Relaxed structures from a DFT study of interstitial F in amorphous In-Ga oxide (In:Ga = 1:1)

They can include metastable forms and reference structures, such as a clean host or a free molecule. Learned potentials proposed many of the starting structures, and made any amorphous part.

A periodic cell (FGa36In36O108, charge -1), relaxed in r2SCAN:
181
Lattice="13.1439 0 0 0 13.1439 0 0 0 13.1439" pbc="T T T"
O 5.598 7.536 0.122
O 3.769 12.805 0.133
O 12.975 3.98 0.267
In 10.361 7.362 0.277
In 2.686 10.779 0.425
O 12.696 0.87 0.523
Ga 5.365 3.513 0.5
O 9.521 5.341 0.474
Ga 12.732 9.938 0.516
Ga 8.017 0.371 0.613
In 7.326 6.362 0.558
O 8.474 8.12 0.783
In 7.958 10.117 0.775
O 12.187 6.418 0.896
Ga 8.333 3.237 1.021
O 6.904 4.394 1.041
O 11.365 11.413 1.022
O 0.905 11.268 1.333
In 0.846 2.429 1.367
O 3.309 7.627 1.385
In 11.297 4.394 1.471
O 7.382 1.754 1.673
In 3.728 0.883 1.798
O 7.942 12.031 1.762
O 9.873 3.004 1.913
Ga 11.955 12.987 1.87
O 4.705 2.728 1.975
In 5.216 8.532 1.959
O 4.169 10.559 2.12
O 12.538 9.099 2.171
F 10.149 7.231 2.433
O 10.312 0.413 2.623
O 1.893 0.987 2.611
O 6.662 6.899 2.569
O 6.857 9.671 2.64
O 1.851 3.772 2.738
O 12.34 2.707 2.829
O 5.325 0.353 3.015
In 12.315 7.259 3
In 6.079 11.614 3.039
O 9.631 9.872 3.175
In 0.353 10.612 3.247
Ga 6.102 2.119 3.265
O 4.169 5.434 3.284
In 2.736 7.084 3.31
In 8.36 8.127 3.286
O 11.544 5.233 3.43
Ga 10.605 2.113 3.484
In 9.368 11.922 3.51
O 12.757 12.563 3.479
Ga 6.012 5.528 3.631
O 6.83 3.899 3.7
O 0.887 6.371 3.738
O 1.992 9.231 3.654
Ga 3.332 3.868 3.798
Ga 3.567 10.239 3.873
In 0.271 4.303 3.998
O 4.433 8.351 3.981
O 8.547 6.211 4.447
In 1.273 0.298 4.464
O 4.529 2.673 4.526
O 9.665 3.448 4.621
O 2.557 11.72 4.649
Ga 10.319 5.779 4.739
O 7.491 11.963 4.734
O 7.275 1.7 4.812
O 11.227 7.457 4.821
O 5.075 10.824 4.873
In 10.674 9.464 5.045
O 12.76 9.925 5.074
O 10.928 1.296 5.197
Ga 7.912 3.447 5.154
O 10.386 11.566 5.307
O 2.344 4.351 5.431
O 5.85 6.145 5.374
O 8.355 8.75 5.36
O 12.774 3.414 5.705
O 2.784 7.319 5.686
Ga 4.658 7.525 5.713
In 1.371 9.076 5.657
Ga 6.939 0.258 5.84
In 6.889 10.167 5.842
O 2.204 1.519 5.934
Ga 4.028 1.815 6.046
Ga 11.456 12.883 5.986
O 5.099 0.313 6.2
In 7.65 6.822 6.247
O 0.159 12.95 6.217
In 10.879 3.006 6.471
O 10.252 5.131 6.454
In 3.745 11.786 6.482
Ga 2.428 5.769 6.63
O 5.927 8.409 6.692
O 7.301 4.224 6.82
In 1.191 3.187 6.986
O 2.697 10.025 6.962
O 10.736 9.135 7.158
O 0.772 8.242 7.429
O 9.151 2.233 7.498
O 4.034 5.878 7.51
O 7.716 13.014 7.492
O 4.115 2.613 7.725
O 1.1 5.172 7.732
Ga 0.94 0.311 7.821
O 7.714 10.093 7.799
O 5.31 11.192 7.773
O 10.987 13.139 7.801
In 5.355 4.342 7.951
O 8.671 7.208 8.039
Ga 12.257 8.585 7.999
Ga 9.163 9.042 8.058
O 2.829 13.04 8.14
Ga 9.293 0.481 8.423
Ga 8.193 3.491 8.402
O 11.591 3.723 8.434
In 10.572 5.573 8.379
Ga 2.332 8.842 8.397
O 0.572 1.973 8.522
In 5.834 9.358 8.667
Ga 6.402 12.377 8.655
O 4.064 8.345 8.794
O 12.045 6.897 8.904
O 0.418 12.161 8.995
Ga 3.957 1.184 9.118
O 5.78 0.814 9.323
O 5.967 6.096 9.297
O 6.651 3.352 9.428
O 8.933 4.869 9.416
Ga 0.565 5.864 9.435
Ga 3.988 6.583 9.428
In 11.593 11.753 9.392
O 2.027 7.018 9.478
O 12.05 9.662 9.468
O 9.51 11.947 9.559
Ga 12.415 2.928 9.89
O 9.191 9.071 9.927
O 1.788 9.724 9.886
O 8.908 1.447 10.029
In 2.177 11.693 10.019
O 3.845 4.787 10.062
In 7.863 7.067 10.067
O 6.715 11.325 10.163
O 0.587 4.242 10.428
Ga 8.459 10.728 10.447
O 3.027 2.026 10.471
O 6.46 8.612 10.518
O 3.891 12.738 10.614
O 11.931 1.249 10.724
In 11.399 8.218 10.769
In 6.984 1.674 10.912
In 5.756 4.677 10.976
O 10.973 3.458 11.214
O 9.928 6.818 11.246
O 13.113 6.868 11.277
In 1.797 8.163 11.311
In 2.528 3.865 11.449
O 3.828 7.475 11.439
Ga 10.109 1.798 11.473
O 11.874 11.83 11.517
In 9.399 4.733 11.553
O 7.44 5.737 11.671
O 1.441 12.819 11.691
Ga 12.871 0.205 11.946
Ga 2.923 0.798 11.906
Ga 5.219 8.821 11.911
O 3.857 10.203 11.903
In 5.359 11.845 11.902
O 5.588 2.78 11.975
O 8.979 10.816 12.235
O 8.556 2.827 12.303
O 6.825 0.137 12.363
O 2.04 5.689 12.599
Ga 10.431 11.832 12.637
O 11.372 9.047 12.67
O 9.699 0.42 12.791
O 4.522 4.923 12.821
Ga 0.211 5.679 12.754
O 1.184 9.386 12.8
O 2.448 2.276 13.03
O 6.15 10.192 12.961
Ga 3.712 6.53 13.1

A periodic cell (FGa36In36O108, charge -1), relaxed in HSE06:
181
Lattice="13.1439 0 0 0 13.1439 0 0 0 13.1439" pbc="T T T"
O 5.624 7.639 0.138
O 3.748 12.822 0.129
O 12.96 3.984 0.277
In 10.355 7.347 0.277
In 2.691 10.786 0.428
O 12.712 0.862 0.533
Ga 5.431 3.55 0.521
O 9.583 5.332 0.454
In 7.266 6.376 0.546
Ga 12.744 9.928 0.528
Ga 8.001 0.359 0.606
In 7.926 10.1 0.741
O 8.469 8.107 0.8
O 12.214 6.432 0.911
Ga 8.377 3.219 1.015
O 11.395 11.412 1.005
O 6.986 4.401 1.07
In 0.845 2.438 1.371
O 3.312 7.592 1.407
O 0.934 11.242 1.355
In 11.302 4.406 1.478
O 7.406 1.753 1.669
O 7.949 12.013 1.747
In 3.734 0.893 1.79
O 4.73 2.721 1.947
O 9.905 2.997 1.918
Ga 11.974 12.975 1.874
In 5.199 8.522 1.983
O 4.167 10.545 2.122
O 12.562 9.097 2.182
F 10.161 7.242 2.429
O 10.339 0.391 2.643
O 1.917 1.017 2.62
O 6.644 6.895 2.577
O 6.851 9.672 2.611
O 1.842 3.785 2.745
O 12.353 2.715 2.838
O 5.339 0.338 2.971
In 12.321 7.262 2.997
In 6.085 11.606 3.03
O 9.639 9.869 3.196
Ga 6.096 2.111 3.255
O 4.157 5.432 3.341
In 2.731 7.074 3.32
In 8.362 8.135 3.257
In 0.362 10.602 3.257
O 11.538 5.244 3.433
Ga 10.621 2.106 3.485
In 9.368 11.909 3.5
O 12.799 12.554 3.466
O 6.793 3.895 3.731
Ga 6.004 5.532 3.651
O 0.885 6.381 3.746
O 1.997 9.233 3.684
Ga 3.312 3.862 3.817
Ga 3.563 10.253 3.876
In 0.261 4.314 3.988
O 4.414 8.349 3.98
O 8.559 6.24 4.442
In 1.29 0.296 4.459
O 4.49 2.63 4.501
O 9.641 3.418 4.63
Ga 10.326 5.814 4.745
O 2.582 11.739 4.656
O 7.491 11.962 4.723
O 7.248 1.685 4.805
O 11.24 7.475 4.813
O 5.086 10.819 4.861
In 10.685 9.473 5.051
O 12.767 9.918 5.074
O 10.957 1.307 5.2
Ga 7.892 3.423 5.157
O 8.331 8.763 5.324
O 10.4 11.57 5.287
O 2.336 4.328 5.443
O 5.864 6.169 5.39
O 12.746 3.472 5.697
O 2.8 7.297 5.72
Ga 4.66 7.547 5.694
In 1.358 9.047 5.662
Ga 6.917 0.247 5.832
In 6.892 10.172 5.82
O 2.183 1.526 5.941
Ga 4.008 1.805 6.044
Ga 11.454 12.886 5.987
O 5.078 0.297 6.186
In 7.654 6.879 6.216
O 0.156 12.953 6.202
In 10.859 3.018 6.449
O 10.244 5.149 6.45
In 3.742 11.772 6.487
Ga 2.456 5.734 6.638
O 5.91 8.44 6.673
O 7.283 4.159 6.828
O 2.707 9.998 6.929
In 1.138 3.19 6.974
O 10.71 9.11 7.165
O 0.751 8.262 7.44
O 9.18 2.231 7.529
O 7.695 13.031 7.49
O 4.033 5.794 7.553
O 4.154 2.586 7.723
O 1.114 5.163 7.734
Ga 0.929 0.307 7.805
O 7.689 10.107 7.767
O 5.274 11.205 7.811
O 10.972 13.104 7.798
In 5.39 4.305 7.958
O 8.609 7.232 8.025
Ga 12.231 8.57 8.014
Ga 9.132 9.055 8.065
O 2.814 13.032 8.134
Ga 9.288 0.468 8.424
Ga 8.207 3.49 8.409
O 11.604 3.716 8.398
In 10.596 5.548 8.373
Ga 2.343 8.832 8.374
O 0.561 1.966 8.504
In 5.812 9.363 8.643
Ga 6.399 12.381 8.66
O 4.064 8.311 8.77
O 12.056 6.873 8.923
O 0.395 12.155 8.974
Ga 3.953 1.17 9.109
O 5.952 6.069 9.317
O 5.767 0.804 9.351
O 6.672 3.358 9.447
O 8.95 4.883 9.399
Ga 0.588 5.86 9.428
Ga 3.984 6.552 9.415
In 11.582 11.733 9.393
O 2.032 7.025 9.473
O 12.012 9.633 9.486
O 9.508 11.918 9.542
Ga 12.389 2.927 9.874
O 9.11 9.061 9.923
O 1.818 9.744 9.85
O 8.887 1.412 10.04
In 2.148 11.714 10
In 7.84 7.094 10.055
O 3.829 4.803 10.157
O 6.721 11.343 10.165
O 0.571 4.233 10.402
O 3.024 2.006 10.46
O 6.398 8.605 10.487
Ga 8.45 10.732 10.46
O 3.863 12.728 10.612
O 11.925 1.269 10.739
In 11.479 8.172 10.81
In 6.972 1.692 10.917
In 5.762 4.704 10.997
O 10.944 3.462 11.157
O 9.97 6.83 11.251
O 0.046 6.864 11.308
In 1.822 8.22 11.284
In 2.461 3.817 11.406
Ga 10.092 1.803 11.461
In 9.411 4.758 11.547
O 3.796 7.494 11.482
O 11.85 11.854 11.503
O 7.469 5.774 11.663
O 1.416 12.826 11.665
Ga 12.855 0.215 11.948
Ga 2.897 0.79 11.902
Ga 5.205 8.855 11.911
O 3.847 10.218 11.921
In 5.345 11.876 11.875
O 5.609 2.828 11.99
O 8.993 10.806 12.239
O 8.576 2.842 12.296
O 6.798 0.166 12.364
Ga 10.429 11.838 12.644
O 2.08 5.566 12.662
O 11.391 9.018 12.688
O 9.685 0.418 12.79
Ga 0.252 5.683 12.8
O 1.18 9.414 12.773
O 4.729 5.061 12.911
O 6.166 10.253 12.894
O 2.403 2.276 12.998
Ga 3.681 6.518 13.103

A periodic cell (Ga36In36O108), relaxed in r2SCAN:
180
Lattice="13.1439 0 0 0 13.1439 0 0 0 13.1439" pbc="T T T"
O 5.692 7.522 0.141
O 3.788 12.802 0.142
O 13.007 4.004 0.241
In 10.465 7.388 0.18
Ga 12.764 9.99 0.412
In 2.723 10.785 0.424
O 12.723 0.891 0.52
Ga 5.381 3.521 0.527
O 9.586 5.416 0.505
Ga 8.016 0.358 0.588
In 7.413 6.358 0.61
O 12.201 6.435 0.899
In 8.094 10.095 0.9
Ga 8.322 3.196 1.035
O 11.393 11.423 0.97
O 6.935 4.395 1.051
O 8.709 8.05 1.088
O 0.919 11.275 1.305
In 0.879 2.452 1.359
In 11.331 4.368 1.432
O 3.348 7.635 1.377
O 7.378 1.728 1.669
In 3.734 0.873 1.809
O 7.939 12.061 1.768
Ga 11.999 12.965 1.846
O 4.7 2.727 1.986
O 9.845 3.071 1.976
In 5.252 8.54 1.96
O 12.495 9.086 2.024
O 4.194 10.576 2.108
O 10.366 0.439 2.592
O 1.901 1.024 2.634
O 6.684 6.902 2.592
O 1.841 3.831 2.729
O 6.87 9.662 2.676
O 12.342 2.747 2.801
O 5.324 0.351 3.04
In 12.323 7.296 2.952
In 6.1 11.616 3.03
O 9.548 9.996 3.081
In 0.309 10.538 3.18
Ga 6.084 2.114 3.29
O 4.17 5.441 3.265
In 2.739 7.078 3.292
In 8.415 8.078 3.331
O 11.547 5.276 3.372
Ga 10.636 2.127 3.462
In 9.359 12.02 3.522
O 12.772 12.494 3.469
O 1.997 9.254 3.613
O 6.787 3.884 3.701
Ga 6.019 5.541 3.656
Ga 3.335 3.875 3.784
O 0.851 6.437 3.784
Ga 3.575 10.261 3.852
In 0.269 4.335 4.009
O 10.485 7.523 3.98
O 4.419 8.371 3.969
In 1.278 0.274 4.459
O 4.499 2.66 4.531
O 8.351 6.026 4.527
O 9.663 3.562 4.649
Ga 10.141 5.578 4.583
O 2.562 11.714 4.662
O 7.505 11.992 4.748
O 7.299 1.73 4.829
O 12.681 9.471 4.849
In 10.568 9.47 4.941
O 5.084 10.835 4.863
O 10.845 1.327 5.179
Ga 7.875 3.505 5.167
O 10.442 11.563 5.28
O 2.339 4.363 5.426
O 5.764 6.132 5.397
O 8.332 8.738 5.357
O 12.819 3.287 5.645
In 1.404 9.058 5.619
O 2.784 7.313 5.67
Ga 4.642 7.567 5.694
In 6.885 10.184 5.841
Ga 6.952 0.285 5.852
O 2.196 1.476 5.978
Ga 11.436 12.932 5.98
Ga 4.019 1.81 6.06
O 5.114 0.325 6.21
O 0.138 12.932 6.195
O 10.639 5.304 6.322
In 7.552 6.814 6.291
In 10.92 3.06 6.468
In 3.775 11.786 6.476
Ga 2.442 5.776 6.64
O 5.926 8.413 6.694
O 7.317 4.272 6.855
O 2.717 10.017 6.931
In 1.208 3.203 6.984
O 10.735 8.921 6.997
O 0.804 8.254 7.404
O 9.174 2.288 7.478
O 7.741 13.039 7.501
O 4.023 5.881 7.553
O 4.115 2.614 7.735
O 1.082 5.192 7.715
O 5.369 11.189 7.738
O 10.973 0.031 7.786
Ga 0.974 0.334 7.776
O 7.762 10.076 7.775
Ga 12.273 8.579 7.923
In 5.34 4.343 7.996
O 8.687 7.175 8.018
Ga 9.2 9.008 7.997
O 2.857 13.028 8.145
In 10.559 5.617 8.303
Ga 9.296 0.528 8.425
Ga 8.207 3.497 8.438
O 11.586 3.76 8.427
Ga 2.358 8.861 8.39
O 0.569 1.984 8.505
In 5.87 9.372 8.684
Ga 6.432 12.378 8.658
O 4.09 8.371 8.812
O 12.048 6.923 8.889
O 0.434 12.193 8.958
Ga 3.979 1.174 9.121
O 5.802 0.813 9.317
O 5.993 6.106 9.311
O 12.007 9.713 9.327
O 8.966 4.895 9.417
Ga 0.57 5.883 9.43
Ga 4.012 6.601 9.445
In 11.611 11.816 9.378
O 6.661 3.368 9.452
O 2.046 7.029 9.474
O 9.527 12.002 9.613
Ga 12.424 2.949 9.876
O 9.257 9.076 9.868
O 1.809 9.743 9.88
O 8.911 1.524 10.009
In 2.181 11.722 9.996
O 3.883 4.792 10.076
In 7.889 7.045 10.052
O 6.745 11.295 10.145
O 0.604 4.254 10.419
Ga 8.5 10.714 10.449
O 3.062 2.02 10.475
O 6.532 8.61 10.52
O 3.923 12.714 10.63
O 11.932 1.262 10.709
In 11.403 8.26 10.663
In 6.982 1.684 10.908
In 5.785 4.701 11.015
O 11.001 3.477 11.23
O 9.953 6.848 11.247
O 13.119 6.888 11.258
In 1.848 8.165 11.3
In 2.552 3.863 11.441
O 3.891 7.475 11.445
Ga 10.122 1.816 11.466
O 11.913 11.84 11.501
In 9.431 4.752 11.564
O 7.486 5.755 11.702
O 1.458 12.841 11.674
Ga 12.892 0.232 11.936
Ga 2.958 0.79 11.908
Ga 5.32 8.809 11.942
In 5.412 11.805 11.92
O 5.624 2.796 12
O 3.958 10.175 11.955
O 6.841 0.132 12.332
O 8.597 2.851 12.324
O 9.016 10.757 12.253
O 2.061 5.718 12.573
O 11.416 9.084 12.56
Ga 10.442 11.839 12.591
Ga 0.233 5.695 12.714
O 9.699 0.418 12.76
O 4.535 4.922 12.839
O 1.235 9.414 12.761
O 2.468 2.281 13.026
O 6.294 10.16 12.991
Ga 3.738 6.531 13.098
